Relaxed surfaces of Th2Cr2C3 (C2/m)

Miller indices refer to the conventional cell with roughly a = 10.5 Å, b = 3.4 Å, c = 5.8 Å, beta = 104.5°. A slab's termination, or an adsorbate's site, needn't be the most stable one. Unless it was free, the lattice is the bulk crystal's, which may come from another functional.

A (001) slab (9 C, 6 Cr and 6 Th atoms), relaxed in PBEsol:
21
Lattice="3.3615 0 0 -1.6808 5.2447 0 0 0 30.4923" pbc="T T F"
Th 0 4.561 7.888
C 1.681 2.59 8.39
Cr 0 1.841 9.095
C 0 0.001 9.598
Cr 1.681 3.43 10.239
C 0 2.613 10.933
Th 1.681 0.635 11.479
Th 0 3.232 13.415
C 1.681 1.246 13.975
Cr 0 0.441 14.679
C 1.681 3.868 15.246
Cr 1.681 2.05 15.813
C 0 1.245 16.517
Th 0 4.503 17.078
Th 0 1.855 19.013
C 0 5.122 19.56
Cr 1.681 4.305 20.254
C 1.681 2.49 20.894
Cr 1.681 0.649 21.398
C 1.681 5.145 22.102
Th 0 3.174 22.604

A (40-1) slab (15 C, 10 Cr and 10 Th atoms), relaxed in PBEsol:
35
Lattice="3.3615 0 0 1.6808 11.4737 0 0 0 27.1852" pbc="T T F"
Cr 3.362 2.467 8.06
Th 1.681 9.448 8.169
C 3.362 0.557 8.451
C 3.361 7.71 8.517
Th 1.681 5.599 8.653
C 1.681 2.986 8.756
Cr 1.681 0.977 9.181
Cr 3.362 7.674 10.394
C 3.362 5.722 10.646
Th 3.362 3.115 10.793
C 1.681 1.169 11.069
C 1.681 8.147 11.324
Th 1.681 10.707 11.256
Cr 1.681 6.176 11.662
Cr 1.681 1.308 12.949
C 3.361 10.811 13.31
Th 3.362 8.238 13.372
C 1.681 6.306 13.593
Th 3.362 4.374 13.813
C 3.362 1.801 13.875
Cr 1.681 11.304 14.236
Cr 1.681 6.437 15.523
Th 1.681 1.905 15.929
C 1.681 4.465 15.862
C 1.681 11.443 16.117
Th 3.362 9.497 16.392
C 3.361 6.89 16.539
Cr 3.362 4.938 16.791
Cr 3.362 0.162 18.004
C 1.681 9.626 18.429
Th 1.681 7.013 18.532
C 1.681 0.582 18.734
C 3.362 4.903 18.668
Th 1.681 3.164 19.016
Cr 3.362 10.145 19.125

A (20-1) slab (12 C, 8 Cr and 8 Th atoms), relaxed in PBEsol with the first 14 atoms held:
28
Lattice="3.3615 0 0 1.6808 6.8058 0 0 0 31.9677" pbc="T T F"
C 1.681 4.274 12.125
Cr 1.681 6.239 12.509
Cr 3.362 4.392 13.19
C 3.362 6.357 13.573
Th 1.681 1.953 14.487
C 3.362 3.825 15.007
Th 1.681 5.698 15.527
C 3.362 1.294 16.441
Cr 3.362 3.258 16.824
Cr 1.681 1.412 17.506
C 1.681 3.376 17.889
Th 1.681 5.778 18.803
C 1.681 0.845 19.323
Th 3.362 2.717 19.842
C 1.681 0.373 8.301
Cr 1.681 2.32 8.432
Cr 3.362 0.59 8.998
C 3.362 2.556 9.23
Th 3.362 4.985 10.006
C 3.362 0.003 10.754
Th 1.681 1.907 11.224
C 3.362 5.113 20.685
Cr 1.681 0.246 21.172
Cr 1.681 5.173 21.737
C 3.362 0.262 22.3
Th 3.362 2.668 23.183
C 1.681 4.474 23.526
Th 3.362 6.233 24.098

A (111) slab (24 C, 16 Cr and 16 Th atoms), relaxed in PBEsol:
56
Lattice="5.5074 0 0 -0.571 13.3379 0 0 0 26.4034" pbc="T T F"
C 2.145 13.279 8.211
Th 1.222 2.262 8.959
Th 0.899 8.82 8.989
C 5.211 6.546 9.053
Th 4.007 4.443 9.249
Th 3.739 11.364 9.183
C 5.46 0.193 9.299
Cr 3.698 0.866 9.372
Cr 3.524 7.381 9.426
Cr 1.021 12.654 9.519
Cr 1.356 5.806 9.551
C 4.107 9.042 9.758
C 1.437 10.929 10.43
C 1.778 4.141 10.481
C 2.009 7.308 10.633
C 2.304 0.735 10.743
Cr 2.496 5.662 11.66
Th -0.219 7.237 11.706
Cr 2.191 12.368 11.69
Th 0.056 0.613 11.831
C 4.24 4.87 11.759
C 3.94 11.606 11.802
Cr 0.445 4.146 11.969
Th 2.818 9.336 11.99
Cr 0.162 10.862 11.967
Th 3.072 2.647 12.113
C 0.654 2.614 13.23
C 1.205 5.509 13.174
C 0.357 9.281 13.176
C 0.93 12.18 13.228
Th 4.295 5.476 14.29
Cr 1.414 3.977 14.434
Cr 1.126 10.599 14.436
Th 3.978 12.125 14.414
C 3.127 3.253 14.644
Th 1.803 7.51 14.572
C 2.855 9.855 14.602
Th 2.078 0.886 14.697
Cr 4.871 2.461 14.743
Cr 4.605 9.093 14.714
C 5.062 7.388 15.66
C 5.357 0.815 15.77
C 0.081 3.982 15.922
C -0.149 10.532 15.974
C 2.689 12.419 16.645
Cr 0.503 2.317 16.853
Cr 0.266 8.807 16.884
Cr 3.842 0.742 16.977
Cr 3.668 7.257 17.031
C 1.907 7.93 17.104
Th 3.359 3.68 17.154
Th 3.057 10.097 17.22
C 2.155 1.578 17.35
Th 0.637 5.861 17.444
Th 0.389 12.641 17.415
C 4.651 8.182 18.192
